Relaxed surfaces of Ru2O5 (C2/c)

Miller indices refer to the conventional cell with roughly a = 12.3 Å, b = 4.8 Å, c = 5.3 Å, beta = 101.9°. A slab's termination, or an adsorbate's site, needn't be the most stable one. Unless it was free, the lattice is the bulk crystal's, which may come from another functional.

A (301) slab (80 O and 32 Ru atoms, net moment 5.4 μB), relaxed in r2SCAN:
112
Lattice="4.7098 0 0 0 21.9417 0 0 0 30.1737" pbc="T T F"
O 2.211 0.519 6.848
Ru 1.607 1.37 8.134
O 4.524 13.314 8.343
O 4.585 1.506 8.474
O 2.462 2.977 8.501
O 3.075 19.357 8.815
Ru 3.927 14.234 9.583
O 2.229 0.993 9.885
Ru 3.675 2.426 9.938
O 2.192 14.409 9.907
O 0.068 15.862 9.872
O 0.269 3.683 9.986
O 0.445 21.011 9.977
O 2.096 5.678 10.218
Ru 3.773 19.884 10.242
O 0.663 10.374 10.417
Ru 1.238 4.643 11.274
Ru 1.279 15.383 11.327
O 4.426 18.554 11.271
O 4.51 1.384 11.441
O 2.706 3.3 11.423
O 4.536 13.948 11.362
O 2.596 16.63 11.373
O 2.752 20.796 11.372
Ru 1.264 0.082 11.477
O 2.745 12.074 11.533
O 4.41 5.678 11.598
Ru 1.359 10.959 11.822
O 2.159 1.089 12.723
Ru 3.504 17.578 12.709
O 0.333 16.327 12.775
O 2.108 18.812 12.809
O 0.441 20.943 12.761
O 1.99 5.458 12.928
O 2.058 9.694 12.899
O 0.344 11.884 12.946
O 2.102 14.416 12.885
Ru 3.55 2.288 13.016
O 0.363 3.499 12.964
Ru 3.639 6.553 13.001
O 0.248 7.827 13.033
Ru 3.581 13.121 12.989
Ru 1.281 19.862 14.069
O 4.467 14.184 14.209
O 4.407 18.645 14.155
O 4.364 1.206 14.308
O 2.673 3.258 14.315
O 2.739 12.116 14.349
O 2.698 16.624 14.266
O 2.676 21.056 14.317
Ru 1.113 8.791 14.386
Ru 1.164 15.378 14.404
Ru 1.214 4.393 14.495
O 4.339 5.634 14.504
O 2.682 7.607 14.457
O 4.441 10.026 14.503
Ru 3.51 0.153 15.615
O 0.283 16.463 15.608
O 0.385 20.855 15.606
Ru 3.56 11.11 15.706
Ru 3.611 17.697 15.724
O 2.042 18.881 15.653
O 2.051 1.289 15.796
O 0.36 3.341 15.802
O 2.048 5.432 15.793
O 2.026 9.865 15.845
O 1.985 14.372 15.761
O 0.257 12.305 15.902
Ru 3.443 6.626 16.041
O 0.317 7.843 15.956
O 4.361 1.048 17.147
Ru 1.174 2.258 17.095
Ru 1.143 13.367 17.121
O 4.476 18.662 17.077
Ru 1.085 19.935 17.11
O 2.622 12.072 17.225
O 4.38 14.604 17.164
O 2.666 16.795 17.212
O 2.734 21.03 17.182
O 4.283 5.545 17.349
O 2.616 7.676 17.302
O 4.391 10.161 17.335
O 2.565 3.458 17.388
Ru 1.22 8.911 17.401
Ru 3.365 15.529 18.288
O 0.314 20.811 18.513
Ru 3.46 4.465 18.634
O 1.979 14.415 18.577
O 2.018 1.247 18.688
O 0.214 3.162 18.669
O 1.972 5.692 18.739
O 2.128 9.859 18.738
O 0.188 12.54 18.749
O 0.298 7.935 18.84
Ru 3.445 11.105 18.784
Ru 3.486 21.846 18.837
O 4.061 16.115 19.693
Ru 0.951 6.604 19.868
O 2.628 20.811 19.893
O 4.455 0.864 20.124
O 4.279 5.477 20.133
Ru 1.049 2.121 20.173
O 2.495 3.554 20.225
O 4.656 10.626 20.238
O 2.532 12.079 20.203
Ru 0.797 12.254 20.528
O 1.649 7.131 21.295
O 2.262 1.57 21.61
O 0.139 3.041 21.637
O 0.2 13.174 21.768
Ru 3.117 3.176 21.977
O 2.513 4.028 23.262

A (310) slab (40 O and 16 Ru atoms, net moment 1.1 μB), relaxed in r2SCAN:
56
Lattice="5.2599 0 0 -1.3116 9.2521 0 0 0 27.5961" pbc="T T F"
O 3.339 3.453 7.771
O 0.476 2.824 8.018
O 1.466 5.691 8
Ru 1.771 3.959 8.412
O 2.532 1.059 8.733
Ru 4.148 1.935 8.781
O -0.065 0.502 9.121
O 0.208 7.82 9.245
Ru 1.051 6.357 9.8
O -0.4 5.192 9.948
O 2.742 7.088 9.944
Ru 1.543 0.306 10.196
O 2.192 4.555 10.155
O 4.034 2.672 10.427
O 1.322 2.015 11.006
O 1.778 9.214 11.157
Ru 3.826 4.327 11.261
O -0.846 8.718 11.519
O 1.118 6.728 11.747
Ru 2.859 7.812 11.747
O 3.764 6.105 12.205
O 0.191 4.157 12.358
Ru 1.143 2.476 12.815
O 2.8 3.597 12.813
O 4.824 1.548 12.992
Ru 0.194 5.964 13.306
O 2.192 1.052 13.39
O 2.668 8.291 13.557
O -0.018 7.662 14.039
O 1.77 5.649 14.206
Ru 3.768 0.737 14.29
O 4.397 5.153 14.604
O 1.162 3.104 14.783
Ru 2.818 4.225 14.782
O 3.77 2.544 15.238
O 0.197 0.596 15.391
Ru -0.209 8.141 15.849
O 1.532 9.225 15.849
O 3.496 7.236 16.077
Ru 0.136 2.374 16.336
O 0.872 6.74 16.439
O 2.64 4.687 16.59
O -0.073 4.029 17.169
O 1.769 2.146 17.441
Ru 2.419 6.395 17.401
O 4.361 1.51 17.648
O -0.092 8.866 17.652
Ru 2.911 0.345 17.796
O 2.442 8.134 18.351
O 4.026 6.2 18.475
Ru -0.187 4.767 18.815
O 1.429 5.642 18.863
Ru 2.191 2.743 19.184
O 2.496 1.01 19.596
O 3.486 3.877 19.578
O 0.622 3.248 19.825
